MgAsO3 (R-3)

MgAsO3 was built from MgBiO3 (R-3; itself a constructed crystal) by replacing Bi by As.

Method
Structure relaxed by r2SCAN in our DFT code. Also run on that structure: the hybrid HSE06 (VASP) and the hybrid HISS+SOC (our DFT code). Relaxed separately: PBEsol (our DFT code).

Computing times, on virtual CPUs of a shared AMD EPYC server
Method | k-points | One run
r2SCAN (our DFT code) | 5×5×5 | 20 s on 1 CPU
PBEsol (our DFT code) | 5×5×5 | 14 s on 1 CPU
r2SCAN+D4 (our DFT code) | 5×5×5 | 9.3 s on 1 CPU
TASK (VASP) | 5×5×5 | not given
HISS+SOC (our DFT code) | 3×3×3 | 2 min on 2 CPUs
HSE06 (VASP) | 3×3×3 | not given
One run is the wall time to compute the 10-atom cell from scratch, at fixed geometry with those k-points, plus any analysis of its bands, orbitals and charges, which differs between methods.

A machine-learned potential finds that this structure, once disturbed, distorts and gains at least 102 meV per atom. HISS is a doubly range-separated hybrid on PBE, with exact exchange only at middle range.

Structure
The crystal is trigonal, R-3 (No. 148, hexagonal axes), with a = 5.242 Å, c = 13.254 Å. Its sites are O 18f (0.2746, 0.2880, 0.0842); Mg 6c (0, 0, 0.2105); As 3a (0, 0, 0), 3b (0, 0, 1/2). Mg has 6 O at 2.01 to 2.23 Å; As has 6 O at 1.85 to 2.15 Å.

Stability
At 0 K, r2SCAN finds it unstable, with imaginary vibration at the zone centre (down to 88i cm⁻¹), though PBEsol finds no imaginary vibration at the zone centre.

Properties
Band gap (eV): r2SCAN gives 2.40, HSE06 gives 3.19, PBEsol gives 1.94, HISS+SOC gives 3.73
Formation energy (eV/atom): r2SCAN gives −1.781, PBEsol gives −1.737
Volume per atom (Å³): r2SCAN gives 10.52, PBEsol gives 10.56
Mean static permittivity: PBEsol gives 123.8
Bulk modulus (GPa): PBEsol gives 165
Harmonic-mean electron mass (m_e): r2SCAN gives 0.682, PBEsol gives 0.700
Harmonic-mean hole mass (m_e): r2SCAN gives 2.08, PBEsol gives 2.08

In r2SCAN the gap is indirect; the valence edge is mainly O p and As s; the conduction edge is mainly As p, O p and As s. In VASP, PBEsol gives a mean static permittivity of 65.8 (while in our DFT code it gives 123.8).